Relaxed point defects in Sb2O2Ba5 (Pnma)

Each is one defect in a periodic cell, named by the atoms that it adds and removes. Nearby atoms may have rearranged, and its site needn't be the most stable one. Unless it was free, the lattice is the bulk crystal's, which may come from another functional.

Sb in place of one Ba atom (Ba39O16Sb17, charge -1), relaxed in r2SCAN:
72
Lattice="-7.5021 0 7.5974 7.5021 0 7.5974 0 22.2553 0" pbc="T T T"
Ba 0.083 3.37 0.135
Ba 0.1 7.751 0.151
O 0.268 16.698 0.601
Ba -1.828 11.256 1.882
Ba -1.833 22.091 1.895
Ba -0.928 16.696 2.835
Sb -0.034 2.446 3.696
Sb 0.026 8.668 3.705
O -3.722 11.27 3.782
O 3.771 11.477 3.832
Sb 0.054 13.603 3.833
Sb 0.108 19.77 3.837
O -3.725 21.917 3.798
Ba -3.842 14.267 3.99
Ba 3.638 18.989 4.02
Ba -3.866 19.104 4.046
Ba 3.63 14.247 4.061
O -4.098 5.598 4.301
O 3.306 5.5 4.599
Ba 0.666 5.535 4.854
Ba -5.58 0.034 5.708
Ba -1.842 0.02 5.687
Ba 1.887 0.073 5.694
Ba -5.58 11.073 5.707
Ba -1.848 11.073 5.696
Ba 1.887 11.073 5.692
Sb 3.673 5.489 6.7
Ba -3.504 5.574 6.851
O -0.783 5.556 7.031
O -6.516 5.564 7.05
Ba -0.097 14.271 7.337
Ba -0.093 19.115 7.363
Sb 3.769 8.655 7.537
Sb -3.678 13.621 7.505
Sb 3.81 19.793 7.504
Sb 3.777 2.449 7.605
O -7.47 11.492 7.567
O 0.021 11.467 7.563
Sb 3.814 13.595 7.568
Sb -3.678 19.742 7.583
O -7.459 21.939 7.583
O 0.015 21.985 7.583
Sb -3.712 2.31 7.672
Ba -0.002 3.307 7.808
Ba -0.011 7.798 7.803
Sb -3.709 8.82 7.755
O 0.287 16.701 8.185
Ba 2.837 16.702 8.54
Ba -4.691 16.666 8.556
Ba 1.891 11.244 9.459
Ba -5.593 11.292 9.474
Ba -1.853 11.333 9.504
Ba -5.594 22.139 9.473
Ba -1.843 22.099 9.494
Ba 1.903 22.112 9.473
Ba -0.92 16.672 10.405
O -3.494 16.67 10.819
O 4.014 16.689 10.79
Ba 3.916 3.257 11.143
Ba 3.921 7.938 11.111
Sb 0.054 2.401 11.315
Ba -3.614 3.008 11.346
Sb -0.01 8.728 11.316
O -3.72 0.243 11.421
Ba -3.589 7.874 11.421
Sb 0.106 13.619 11.43
Sb 0.05 19.755 11.43
Ba 0.831 5.568 12.153
Ba -1.811 0.026 13.291
Ba -1.824 11.131 13.284
Ba -0.1 14.277 14.946
Ba -0.09 19.11 14.96

Sb in place of one Ba atom (Ba39O16Sb17, charge -3), relaxed in r2SCAN:
72
Lattice="-7.5021 0 7.5974 7.5021 0 7.5974 0 22.2553 0" pbc="T T T"
Ba 0.191 7.768 0.474
O 0.253 16.636 0.571
Sb -0.115 4.069 1.68
Ba -1.821 11.279 1.972
Ba 1.919 11.259 1.959
Ba -1.009 16.685 2.754
Sb 0.018 19.75 3.672
Sb 0.021 8.792 3.939
O -3.719 11.412 3.851
O 3.813 11.426 3.874
Sb 0.079 13.638 3.89
Ba 3.624 19.17 3.945
Sb -0.005 2.341 3.991
Ba -3.874 14.29 4.056
Ba 3.673 14.286 4.059
O 3.533 5.536 4.404
O -3.929 5.582 4.363
Ba 0.918 5.589 4.701
Ba 5.563 0.187 5.636
Ba 1.823 22.147 5.619
Ba -1.947 22.17 5.585
Ba -5.578 11.006 5.748
Ba -1.849 11.118 5.764
Ba 1.946 11.109 5.76
Ba -2.94 5.549 6.714
Ba 4.827 5.243 6.76
O -0.376 5.626 6.99
Ba -0.206 19.044 7.242
Ba -0.12 14.246 7.408
Sb -3.83 19.749 7.431
Sb -3.573 2.338 7.458
Sb 3.356 2.305 7.53
Sb 3.796 19.754 7.479
O -0.073 21.698 7.473
Sb 3.796 8.61 7.627
O -7.454 11.399 7.637
O 0.038 11.433 7.635
Sb -3.696 13.606 7.607
Sb 3.863 13.594 7.598
Ba -0.013 3.204 7.71
Ba 0.139 7.919 7.789
Sb -3.694 8.709 7.768
O 0.241 16.644 8.205
Ba 2.794 16.699 8.512
Ba -4.723 16.708 8.587
Ba -5.736 0.058 9.324
Ba 5.604 0.06 9.341
Ba -1.947 22.027 9.394
Ba 1.781 22.066 9.398
Ba 1.927 11.257 9.521
Ba -1.823 11.259 9.575
Ba -0.914 16.687 10.466
O -3.464 16.681 10.803
O 3.94 16.678 10.764
Ba -3.872 3.25 10.929
Ba 4.178 3.375 10.889
Sb -0.258 2.428 11.101
Ba 3.951 7.866 11.117
Ba -3.463 7.845 11.346
Sb 0.123 8.645 11.307
O -3.813 21.942 11.294
O 3.691 21.967 11.284
Sb -0.023 19.782 11.409
Sb 0.083 13.581 11.478
Ba 3.566 19.181 11.511
Ba 0.948 5.324 12.382
Ba 1.77 0.277 13.19
Ba -1.794 11.021 13.35
O -0.326 5.915 14.319
Ba -0.121 19.156 14.914
Ba -0.07 14.238 14.975
O -0.053 21.826 15.068

Sb in place of one Ba atom (Ba39O16Sb17, charge -5, atomic moments summing to 0.4 μB), loosely relaxed in r2SCAN:
72
Lattice="-7.5021 0 7.5974 7.5021 0 7.5974 0 22.2553 0" pbc="T T T"
Ba 0.104 3.09 0.107
Ba 0.101 8.028 0.109
O 0.264 16.695 0.568
Ba -1.011 16.694 2.751
Sb -0.098 2.277 3.683
Sb -0.096 8.852 3.688
O -3.721 11.579 3.835
O 3.765 11.607 3.841
Sb 0.051 13.686 3.831
Sb 0.049 19.693 3.828
O -3.719 21.8 3.832
O 3.766 21.776 3.837
O 2.803 5.562 4.137
Ba -3.847 14.287 4.112
Ba 3.602 14.301 4.076
Ba -3.848 19.094 4.108
Ba 3.603 19.082 4.074
O -4.034 5.567 4.403
Ba 0.379 5.56 4.375
Ba -5.554 0 5.729
Ba 1.855 0.023 5.694
Ba -1.873 0.072 5.726
Ba -5.553 11.129 5.735
Ba -1.877 11.059 5.734
Ba 1.855 11.105 5.697
Ba 5.634 11.166 5.706
Ba -3.251 5.562 6.845
O -0.623 5.562 6.751
Sb 5.752 5.558 6.861
Ba -0.149 14.295 7.31
Ba -0.147 19.088 7.309
Sb 3.833 13.744 7.545
Sb 3.832 19.635 7.541
Sb 3.69 2.188 7.585
Sb 3.689 8.942 7.591
O -7.466 11.498 7.596
O -0.008 11.603 7.589
Sb -3.675 13.66 7.59
Sb -3.675 19.717 7.59
O -0.007 21.779 7.587
O -7.465 21.891 7.592
Sb -3.687 2.302 7.781
Sb -3.688 8.825 7.784
Ba 0.104 3.465 7.934
Ba 0.104 7.659 7.934
O 0.195 16.691 8.178
Ba -4.722 16.693 8.594
Ba 2.702 16.695 8.689
Ba -5.587 11.271 9.522
Ba 5.599 11.335 9.49
Ba 1.889 11.381 9.473
Ba 1.888 22.001 9.474
Ba 5.601 22.047 9.488
Ba -5.588 22.112 9.522
Ba -1.844 11.295 9.554
Ba -1.839 22.088 9.555
Ba -1.01 16.693 10.394
O -3.527 16.691 10.804
Ba 3.822 3.363 10.89
Ba 3.818 7.776 10.903
O 3.992 16.689 10.863
Sb 0.156 2.207 11.388
Sb 0.151 8.923 11.394
Sb 0.096 13.715 11.48
Sb 0.096 19.662 11.477
Ba -3.451 3.513 11.662
Ba -3.45 7.61 11.666
Ba 0.688 5.56 11.99
Ba -1.866 22.215 13.298
O 0.448 5.561 14.546
Ba -0.098 14.278 14.963
Ba -0.098 19.106 14.959

Sb in place of one Ba atom (Ba39O16Sb17, charge +2, atomic moments summing to 0.4 μB), relaxed in r2SCAN:
72
Lattice="-7.5021 0 7.5974 7.5021 0 7.5974 0 22.2553 0" pbc="T T T"
O -0.019 0.439 0.026
O -0.009 10.687 0.025
Ba -0.021 3.114 0.199
Ba -0.016 8.011 0.2
O 0.268 16.691 0.589
Ba -1.833 11.139 1.948
Ba -1.843 22.241 1.949
Ba -0.879 16.692 2.897
Sb -0.035 2.591 3.757
Sb -0.024 8.542 3.755
Sb 0.056 13.529 3.827
Sb 0.049 19.852 3.83
Ba -3.861 14.327 4.037
Ba 3.624 14.327 4.015
Ba 3.618 19.048 4.013
Ba -3.867 19.052 4.036
O -4.246 5.565 4.371
O 3.984 5.567 4.949
Ba 1.129 5.56 4.962
Ba -5.584 0.216 5.71
Ba -1.875 0.24 5.704
Ba 1.859 0.202 5.656
Ba -5.572 10.916 5.709
Ba -1.865 10.89 5.703
Ba 1.869 10.925 5.658
Ba -2.822 5.561 6.505
Sb 4.552 5.566 6.847
O 6.535 5.562 6.814
O -0.255 5.562 6.996
Ba -0.117 14.318 7.349
Ba -0.123 19.062 7.352
Sb 3.781 2.677 7.511
Sb 3.796 8.457 7.511
Sb 3.802 19.857 7.548
O 0.027 0.32 7.597
O 0.036 10.805 7.597
Sb 3.808 13.521 7.55
Sb -3.703 13.554 7.553
Sb -3.716 19.826 7.552
Sb -3.796 2.545 7.695
Sb -3.781 8.588 7.693
Ba 0.024 3.149 7.845
Ba 0.031 7.975 7.844
O 0.284 16.69 8.154
Ba -4.63 16.691 8.515
Ba 2.878 16.691 8.507
Ba -5.601 0.068 9.493
Ba -5.593 11.061 9.493
Ba -1.861 11.17 9.474
Ba 1.886 11.169 9.495
Ba -1.872 22.215 9.472
Ba 1.873 22.212 9.499
Ba -0.888 16.692 10.448
O -3.488 16.686 10.821
O 4.029 16.688 10.812
Ba 3.791 3.194 11.142
Ba 3.8 7.934 11.139
Sb 0.022 2.439 11.32
Ba -3.486 3.111 11.294
Ba -3.482 8.018 11.295
Sb 0.031 8.693 11.321
O -3.708 0.403 11.401
O 3.753 0.353 11.353
O -3.699 10.729 11.401
O 3.763 10.769 11.353
Sb 0.075 13.568 11.431
Sb 0.065 19.811 11.43
Ba 0.722 5.558 12.298
Ba -1.814 0.1 13.271
Ba -1.808 11.032 13.273
Ba -0.099 14.337 14.98
Ba -0.1 19.045 14.98

Sb in place of one Ba atom (Ba39O16Sb17, charge -2, atomic moments summing to 0.4 μB), relaxed in r2SCAN:
72
Lattice="-7.5021 0 7.5974 7.5021 0 7.5974 0 22.2553 0" pbc="T T T"
Ba 0.153 3.359 0.172
Ba 0.146 7.766 0.163
O 0.257 16.691 0.593
Ba -1.829 11.262 1.892
Ba -1.82 22.124 1.902
Ba -0.932 16.692 2.823
Sb 0.021 2.45 3.722
O 3.18 5.567 3.74
Sb 0.015 8.679 3.706
O 3.768 11.526 3.816
Sb 0.06 13.606 3.824
Sb 0.062 19.769 3.83
O 3.773 21.846 3.825
O -3.716 21.938 3.771
Ba -3.854 14.265 3.991
Ba 3.64 14.273 4.043
Ba -3.847 19.115 3.991
Ba 3.642 19.102 4.049
O -3.997 5.559 4.538
Ba 0.911 5.565 4.887
Ba -5.575 0.058 5.683
Ba -1.853 0.054 5.687
Ba 1.884 0.053 5.67
Ba -5.581 11.073 5.673
Ba -1.856 11.077 5.676
Ba 1.88 11.069 5.663
O -6.631 5.562 7.008
Ba -3.481 5.558 7.015
O -0.811 5.564 7.09
Ba -0.1 14.271 7.336
Ba -0.099 19.113 7.345
Sb 3.774 2.542 7.495
Sb 3.765 8.591 7.491
Sb -3.682 13.641 7.511
Sb 3.811 13.566 7.537
Sb -3.675 19.73 7.515
O 0.027 11.494 7.553
Sb 3.819 19.814 7.554
O 0.033 21.889 7.562
Sb -3.723 2.268 7.729
Sb -3.726 8.862 7.714
Ba 0.004 7.753 7.848
Ba 0.006 3.376 7.851
Sb 3.17 5.557 8.122
O 0.297 16.691 8.182
Ba 2.843 16.692 8.51
Ba -4.692 16.695 8.579
Ba 1.895 11.23 9.456
Ba -5.595 11.308 9.458
Ba -1.856 11.326 9.493
Ba -5.587 22.07 9.466
Ba -1.854 22.053 9.5
Ba 1.897 22.155 9.467
Ba -0.923 16.694 10.404
O 4.019 16.691 10.746
O -3.471 16.687 10.803
Ba 4.022 3.403 11.029
Ba 4.022 7.707 11.014
Sb 0.018 2.39 11.331
Ba -3.606 3.287 11.286
Ba -3.608 7.846 11.278
Sb 0.02 8.737 11.324
O 3.78 11.469 11.362
Sb 0.082 13.61 11.419
Sb 0.089 19.763 11.425
Ba 0.943 5.557 12.094
Ba -1.83 0.033 13.268
Ba -1.837 11.094 13.262
Ba -0.094 14.271 14.932
Ba -0.087 19.112 14.941
O 0.02 11.496 15.147
O 0.025 21.889 15.155

Sb in place of one Ba atom (Ba39O16Sb17, charge -4, atomic moments summing to 0.2 μB), loosely relaxed in r2SCAN:
72
Lattice="-7.5021 0 7.5974 7.5021 0 7.5974 0 22.2553 0" pbc="T T T"
Ba 0.116 3.097 0.119
Ba 0.11 8.022 0.12
O 0.259 16.693 0.574
Ba 1.908 11.26 1.934
Ba -1.012 16.692 2.761
Sb -0.092 2.287 3.72
Sb -0.089 8.844 3.722
O -3.73 11.546 3.835
Sb 0.047 13.678 3.836
Sb 0.047 19.7 3.831
O -3.727 21.833 3.831
O 3.76 11.582 3.853
O 3.762 21.801 3.85
O 2.895 5.564 4.082
Ba 4.071 7.649 4.125
Ba -3.867 14.288 4.098
Ba 3.61 14.298 4.077
Ba -3.865 19.093 4.097
Ba 3.612 19.085 4.072
O -4.064 5.567 4.286
Ba 0.464 5.563 4.364
Ba -5.567 0.011 5.729
Ba -1.876 0.026 5.727
Ba 1.858 0.003 5.713
Ba -5.575 11.117 5.728
Ba -1.875 11.099 5.729
Ba 1.854 11.121 5.713
Ba 5.63 11.151 5.715
Ba 5.631 22.233 5.712
Ba -3.244 5.563 6.746
O -0.613 5.563 6.731
Sb 5.773 5.558 6.811
Ba -0.161 14.302 7.321
Ba -0.161 19.079 7.319
Sb 3.829 13.722 7.549
Sb 3.83 19.658 7.545
Sb 3.641 2.251 7.622
Sb 3.641 8.879 7.626
O -7.475 11.461 7.602
O -0.018 11.594 7.594
Sb -3.691 13.654 7.588
Sb -3.689 19.722 7.586
O -0.016 21.787 7.591
O -7.472 21.933 7.598
Sb -3.668 2.337 7.767
Ba 0.034 3.382 7.824
Ba 0.033 7.744 7.825
Sb -3.671 8.793 7.769
O 0.204 16.691 8.192
Ba -4.72 16.694 8.601
Ba 2.721 16.693 8.661
Ba 5.602 11.336 9.5
Ba 1.87 11.373 9.484
Ba 1.876 22.006 9.479
Ba 5.604 22.044 9.496
Ba -5.591 22.12 9.528
Ba -1.845 11.301 9.569
Ba -1.846 22.078 9.562
Ba -0.991 16.691 10.42
O -3.513 16.689 10.81
O 3.98 16.689 10.854
Ba 3.883 3.271 10.962
Ba 3.879 7.867 10.97
Sb 0.142 2.235 11.366
Sb 0.135 8.899 11.373
Sb 0.08 13.689 11.498
Sb 0.081 19.688 11.496
Ba -3.432 3.479 11.718
Ba 0.75 5.565 11.995
O 0.464 5.562 14.513
Ba -0.099 14.276 14.971
Ba -0.096 19.108 14.971

Ba in place of one O atom (Ba41O15Sb16, charge +2), relaxed in r2SCAN:
72
Lattice="-7.5021 0 7.5974 7.5021 0 7.5974 0 22.2553 0" pbc="T T T"
O 0.309 16.693 0.542
Ba -0.895 16.693 2.824
Sb 0.029 2.577 3.617
Sb 0.027 8.554 3.616
O 3.73 0.159 3.786
O 3.73 10.969 3.787
Sb -0.018 13.56 3.851
Sb -0.015 19.823 3.851
Ba -3.846 14.345 4.047
Ba 3.522 14.352 4.025
Ba -3.849 19.038 4.045
Ba 3.52 19.031 4.024
O 3.374 5.564 4.075
O -4.008 5.566 4.153
Ba 0.928 5.564 5.026
Ba -5.575 0.137 5.647
Ba 1.814 0.131 5.7
Ba -1.881 0.313 5.688
Ba -1.886 10.814 5.695
Ba -5.569 10.992 5.652
Ba 1.82 10.995 5.705
Ba -2.718 5.563 6.349
Ba 4.608 5.563 6.385
O -0.294 5.564 7.179
Ba -0.177 14.348 7.336
Ba -0.178 19.037 7.336
Sb 3.703 2.471 7.515
Sb 3.702 8.659 7.514
Sb -3.712 13.542 7.525
Sb -3.709 19.837 7.525
O -0.032 0.333 7.616
Ba 7.387 2.783 7.621
Ba 7.389 8.347 7.617
O -0.032 10.79 7.618
Sb 3.749 13.625 7.552
Sb 3.753 19.756 7.55
Sb -3.868 2.61 7.72
Sb -3.87 8.529 7.721
Ba 0.056 3.153 7.997
Ba 0.058 7.973 7.998
O 0.152 16.693 8.146
Ba -4.614 16.694 8.44
Ba 2.743 16.692 8.613
Ba -5.28 5.564 9.301
Ba -5.629 11.221 9.471
Ba -1.874 11.243 9.481
Ba 1.879 11.165 9.466
Ba 5.599 11.287 9.503
Ba -1.869 22.141 9.484
Ba 5.604 22.099 9.507
Ba -5.634 22.163 9.476
Ba 1.871 22.216 9.474
Ba -0.982 16.693 10.455
O -3.569 16.692 10.786
O 4.036 16.691 10.843
Ba 3.943 3.167 10.948
Ba 3.941 7.963 10.943
O 3.768 0.342 11.338
Ba -3.606 2.881 11.341
Ba -3.603 8.248 11.346
O 3.768 10.785 11.339
Sb -0.071 2.406 11.435
Sb -0.073 8.719 11.441
Sb 0.094 13.613 11.392
Sb 0.094 19.768 11.394
Ba 1.018 5.56 12.087
Ba -1.895 11.228 13.26
Ba -1.889 22.156 13.253
Ba -0.112 14.345 14.918
Ba -0.11 19.041 14.918
O -0.023 0.142 15.165
O -0.024 10.986 15.167

Ba in place of one O atom (Ba41O15Sb16, charge +4), relaxed in r2SCAN:
72
Lattice="-7.5021 0 7.5974 7.5021 0 7.5974 0 22.2553 0" pbc="T T T"
O 0.309 16.693 0.549
Ba 1.859 11.254 1.886
Ba 1.857 22.128 1.887
Ba -0.875 16.692 2.851
Sb 0.061 2.68 3.62
Sb 0.062 8.445 3.61
O 3.705 0.132 3.789
O 3.707 10.994 3.788
Sb -0.041 13.531 3.862
Sb -0.044 19.851 3.866
Ba -3.856 14.351 4.033
Ba 3.505 14.353 4.031
Ba -3.856 19.03 4.033
Ba 3.506 19.026 4.03
O -3.907 5.564 4.064
O 3.447 5.565 4.055
Ba 1.069 5.566 5.259
Ba 1.791 0.154 5.721
Ba -1.89 0.323 5.707
Ba -1.892 10.806 5.708
Ba 1.793 10.977 5.719
Ba 5.576 11.256 5.665
Ba 5.577 22.133 5.664
Ba 4.877 5.562 6.069
Ba -2.678 5.565 6.315
O -0.308 5.563 7.305
Ba -0.178 14.35 7.36
Ba -0.179 19.032 7.361
Sb 3.688 2.618 7.463
Sb 3.69 8.511 7.46
Sb -3.738 13.52 7.522
Sb -3.738 19.862 7.519
O 7.453 0.202 7.581
O -0.057 0.385 7.64
Ba 7.412 2.669 7.607
Ba 7.412 8.456 7.608
O -0.056 10.739 7.639
O 7.455 10.925 7.58
Sb 3.711 13.587 7.57
Sb 3.713 19.796 7.574
Sb -3.947 2.664 7.707
Sb -3.944 8.469 7.707
Ba -0.017 3.132 8.054
Ba -0.018 7.994 8.052
O 0.162 16.691 8.175
Ba -4.594 16.694 8.434
Ba 2.761 16.69 8.594
Ba 1.865 0.01 9.474
Ba -5.282 5.568 9.479
Ba 1.869 11.119 9.469
Ba -1.884 11.27 9.49
Ba 5.587 11.298 9.52
Ba -1.882 22.117 9.495
Ba 5.588 22.086 9.523
Ba -0.966 16.692 10.489
O -3.564 16.689 10.786
O 4.042 16.69 10.832
Ba 4.063 3.155 10.907
Ba 4.065 7.974 10.908
O 3.769 0.399 11.332
Ba -3.653 2.802 11.321
Ba -3.655 8.326 11.316
O 3.77 10.73 11.33
Sb 0.075 13.577 11.387
Sb 0.078 19.803 11.391
Sb -0.155 2.497 11.53
Sb -0.153 8.644 11.526
Ba 1.182 5.562 11.69
Ba 1.93 0.148 13.218
Ba 1.933 10.984 13.217
Ba -0.114 14.36 14.925
Ba -0.114 19.024 14.926

Ba in place of one O atom (Ba41O15Sb16, charge -2, atomic moments summing to 0.5 μB), relaxed in r2SCAN:
72
Lattice="-7.5021 0 7.5974 7.5021 0 7.5974 0 22.2553 0" pbc="T T T"
O 0.326 16.692 0.491
Ba -1.861 11.382 1.91
Ba -1.858 22.009 1.89
Ba -0.985 16.688 2.721
Sb 0.047 2.355 3.612
Sb 0.018 8.817 3.666
O -3.696 11.487 3.802
Sb 0.05 13.665 3.809
Sb 0.048 19.732 3.784
O -3.687 21.917 3.786
Ba 3.587 14.318 4.027
Ba 3.571 19.067 4.003
Ba -3.822 14.276 4.069
Ba -3.815 19.109 4.062
O -4.035 5.57 4.323
O 2.914 5.562 4.265
Ba 0.358 5.59 4.613
Ba 1.872 -0.002 5.641
Ba -5.529 0.065 5.67
Ba -1.838 0.162 5.674
Ba -1.858 10.989 5.708
Ba -5.536 11.06 5.689
Ba 1.873 11.141 5.667
Ba -2.995 5.586 6.628
O -0.432 5.583 6.934
Ba 3.793 5.572 6.942
Ba -0.155 14.29 7.291
Ba -0.154 19.091 7.275
Sb 3.737 2.237 7.495
Ba 7.286 2.82 7.524
Sb 3.743 8.888 7.514
Sb -3.705 13.597 7.539
Sb 3.859 13.735 7.533
Sb 3.857 19.649 7.514
Sb -3.7 19.786 7.525
O 0.005 21.847 7.54
Ba 7.375 8.287 7.619
O 0.002 11.54 7.565
Sb -3.74 2.46 7.79
Sb -3.765 8.67 7.822
Ba 0.066 3.383 8.03
Ba 0.072 7.779 8.041
O 0.169 16.694 8.153
Ba -4.62 16.691 8.489
Ba 2.702 16.693 8.665
Ba -5.532 5.323 9.266
Ba 1.914 22.021 9.438
Ba -5.583 11.249 9.502
Ba -1.84 11.345 9.513
Ba 1.911 11.372 9.457
Ba -1.836 22.041 9.486
Ba -5.586 22.176 9.482
Ba -0.967 16.692 10.408
O -3.507 16.694 10.742
O 4.021 16.694 10.838
Ba 3.975 3.375 10.859
Ba 3.97 7.767 10.858
Sb 0.101 2.249 11.368
Ba -3.345 3.329 11.42
Ba -3.424 7.797 11.356
Sb 0.081 8.87 11.391
O -3.736 11.571 11.399
Sb 0.138 19.7 11.443
O -3.737 21.82 11.375
Sb 0.124 13.686 11.459
Ba 0.839 5.565 11.996
Ba -1.857 11.26 13.243
Ba -1.857 22.084 13.212
Ba -0.058 14.333 14.926
Ba -0.054 19.043 14.919
O 0.004 0.058 15.135
O 0.014 11.082 15.165

Ba in place of one O atom (Ba41O15Sb16, charge -4, atomic moments summing to 0.6 μB), loosely relaxed in r2SCAN:
72
Lattice="-7.5021 0 7.5974 7.5021 0 7.5974 0 22.2553 0" pbc="T T T"
O 0.331 16.703 0.563
Ba -1.839 11.372 1.885
Ba -0.933 16.697 2.76
Sb -0.027 2.362 3.545
Sb -0.012 8.828 3.629
O -3.698 11.527 3.807
Sb 0.044 13.67 3.847
Sb 0.062 19.748 3.798
O -3.678 21.857 3.787
Ba 3.58 14.314 4.034
Ba 3.577 19.091 3.994
Ba -3.798 14.27 4.067
Ba -3.781 19.121 4.064
O -4.058 5.589 4.327
O 2.89 5.558 4.307
Ba 0.31 5.615 4.625
Ba 1.886 0.037 5.619
Ba -5.51 0.04 5.711
Ba -1.819 0.14 5.658
Ba -1.857 11.007 5.709
Ba -5.555 11.094 5.718
Ba 1.868 11.108 5.656
Ba -3.159 5.604 6.672
O -0.573 5.607 6.921
Ba 3.716 5.614 6.906
Ba -0.112 14.278 7.322
Ba -0.1 19.11 7.28
Ba 7.148 3.205 7.431
Sb 3.722 2.242 7.494
Sb 3.756 8.909 7.521
Sb -3.654 13.628 7.539
Sb 3.82 13.733 7.524
Sb 3.835 19.659 7.487
Sb -3.644 19.761 7.529
O 0.038 21.843 7.532
O 0.016 11.528 7.569
O -7.459 11.609 7.553
Ba 7.394 7.863 7.675
Sb -3.649 2.394 7.77
Sb -3.753 8.738 7.797
Ba 0.029 3.436 8.036
Ba 0.022 7.754 8.056
O 0.211 16.701 8.157
Ba -4.643 16.691 8.485
Ba 2.734 16.705 8.674
Ba -5.551 4.877 9.391
Ba 1.947 22.007 9.423
Ba 5.667 22.03 9.449
Ba -5.571 22.178 9.44
Ba -5.6 11.296 9.475
Ba -1.846 11.356 9.517
Ba 1.92 11.374 9.462
Ba -1.82 22.03 9.48
Ba -0.992 16.705 10.372
O -3.528 16.699 10.744
O 4.055 16.697 10.837
Ba 3.949 3.41 10.852
Ba 3.933 7.773 10.873
Ba -3.451 7.747 11.316
Sb 0.166 2.235 11.361
Sb 0.075 8.89 11.41
O -3.73 11.609 11.404
Sb 0.133 13.723 11.418
Sb 0.165 19.68 11.413
O -3.705 21.798 11.381
Ba -3.219 3.38 11.538
Ba 0.763 5.586 11.934
Ba -1.817 22.084 13.231
Ba -1.841 11.236 13.269
Ba -0.076 14.307 14.899
Ba -0.047 19.099 14.914
O 0.058 21.819 15.126

Ba in place of one O atom (Ba41O15Sb16, charge +3, atomic moments summing to 0.2 μB), relaxed in r2SCAN:
72
Lattice="-7.5021 0 7.5974 7.5021 0 7.5974 0 22.2553 0" pbc="T T T"
O 0.306 16.69 0.549
Ba 1.857 11.229 1.881
Ba 1.857 22.159 1.881
Ba -0.883 16.69 2.841
Sb 0.035 2.659 3.626
Sb 0.034 8.47 3.625
O 3.719 0.153 3.776
O 3.72 10.977 3.776
Sb -0.035 19.844 3.85
Sb -0.035 13.538 3.85
O 3.422 5.567 4.036
Ba -3.849 14.34 4.03
Ba 3.519 14.346 4.018
Ba -3.851 19.036 4.031
Ba 3.519 19.033 4.017
O -3.988 5.568 4.133
Ba 1.053 5.567 5.186
Ba 1.791 0.164 5.687
Ba -1.889 0.355 5.694
Ba -1.888 10.775 5.695
Ba 1.792 10.965 5.685
Ba 4.801 5.567 6.201
Ba -2.638 5.567 6.314
O -0.274 5.567 7.266
Ba -0.173 14.335 7.339
Ba -0.174 19.043 7.34
Sb 3.698 2.579 7.464
Sb 3.702 8.551 7.464
Sb -3.727 13.524 7.521
Sb 3.727 13.603 7.547
Sb 3.731 19.778 7.547
Sb -3.727 19.857 7.519
O 7.461 0.189 7.574
O -0.041 0.37 7.622
Ba 7.379 2.755 7.635
Ba 7.38 8.377 7.634
O -0.04 10.761 7.621
O 7.463 10.942 7.574
Sb -3.906 2.652 7.69
Sb -3.904 8.476 7.691
Ba 0.046 3.164 8.049
Ba 0.048 7.967 8.05
O 0.149 16.688 8.143
Ba -4.604 16.69 8.426
Ba 2.748 16.688 8.596
Ba -5.343 5.568 9.365
Ba 1.866 11.144 9.466
Ba -1.872 11.246 9.477
Ba 5.593 11.276 9.512
Ba -1.874 22.138 9.476
Ba 5.592 22.107 9.512
Ba 1.868 22.237 9.465
Ba -0.975 16.687 10.461
O -3.567 16.688 10.775
O 4.037 16.687 10.831
Ba 3.956 3.175 10.924
Ba 3.956 7.958 10.923
O 3.761 0.378 11.33
Ba -3.614 2.857 11.314
Ba -3.613 8.274 11.315
O 3.763 10.754 11.33
Sb 0.071 13.598 11.386
Sb 0.073 19.784 11.387
Sb -0.1 2.483 11.483
Sb -0.099 8.646 11.485
Ba 1.129 5.566 12.248
Ba 1.924 0.147 13.227
Ba 1.924 10.981 13.225
Ba -1.91 11.23 13.256
Ba -1.912 22.154 13.256
Ba -0.116 14.343 14.925
Ba -0.115 19.038 14.923

Ba in place of one O atom (Ba41O15Sb16, charge -1, atomic moments summing to 0.3 μB), relaxed in r2SCAN:
72
Lattice="-7.5021 0 7.5974 7.5021 0 7.5974 0 22.2553 0" pbc="T T T"
O 0.351 16.691 0.488
Ba -1.862 11.349 1.899
Ba -1.863 22.035 1.891
Ba -0.972 16.688 2.718
Sb 0.044 2.379 3.629
Sb 0.045 8.75 3.634
O -3.7 11.356 3.787
Sb 0.027 13.639 3.802
Sb 0.035 19.749 3.794
O -3.7 22.028 3.778
Ba -3.816 14.272 4.044
Ba 3.577 14.309 3.994
Ba -3.813 19.111 4.038
Ba 3.574 19.076 3.99
O -3.975 5.565 4.318
O 2.966 5.564 4.384
Ba 0.416 5.564 4.654
Ba 1.866 -0.002 5.656
Ba -5.546 0.081 5.668
Ba -1.858 0.191 5.686
Ba -1.86 10.939 5.696
Ba -5.547 11.049 5.676
Ba 1.867 11.129 5.667
Ba -2.916 5.567 6.622
Ba 3.859 5.565 6.944
O -0.357 5.566 6.985
Ba -0.17 14.281 7.301
Ba -0.168 19.102 7.292
Sb 3.747 2.25 7.518
Sb 3.744 8.875 7.528
Sb -3.719 13.566 7.522
Sb 3.846 13.72 7.53
Sb 3.843 19.662 7.519
Sb -3.717 19.82 7.515
O -0.008 21.923 7.545
Ba 7.316 2.815 7.57
Ba 7.324 8.316 7.583
O -0.009 11.463 7.554
Sb -3.781 2.497 7.781
Sb -3.782 8.63 7.793
Ba 0.12 3.319 8.006
Ba 0.122 7.811 8.009
O 0.142 16.692 8.146
Ba -4.592 16.692 8.459
Ba 2.691 16.691 8.654
Ba -5.391 5.551 9.268
Ba 1.908 11.347 9.437
Ba 1.907 22.037 9.429
Ba -5.599 11.208 9.486
Ba -1.857 11.303 9.489
Ba -1.857 22.084 9.479
Ba -5.595 22.172 9.475
Ba -0.966 16.689 10.423
O -3.512 16.692 10.739
O 4.019 16.689 10.836
Ba 3.93 3.306 10.92
Ba 3.93 7.827 10.923
Sb 0.061 2.297 11.375
Ba -3.441 3.251 11.415
Ba -3.443 7.875 11.415
Sb 0.062 8.83 11.38
O -3.748 11.479 11.388
Sb 0.111 13.661 11.433
Sb 0.107 19.723 11.423
O -3.746 21.91 11.38
Ba 0.88 5.564 12.006
Ba -1.869 11.274 13.234
Ba -1.87 22.11 13.229
Ba -0.05 14.345 14.917
Ba -0.051 19.037 14.917
O 0.001 0.098 15.14
O 0 11.034 15.146
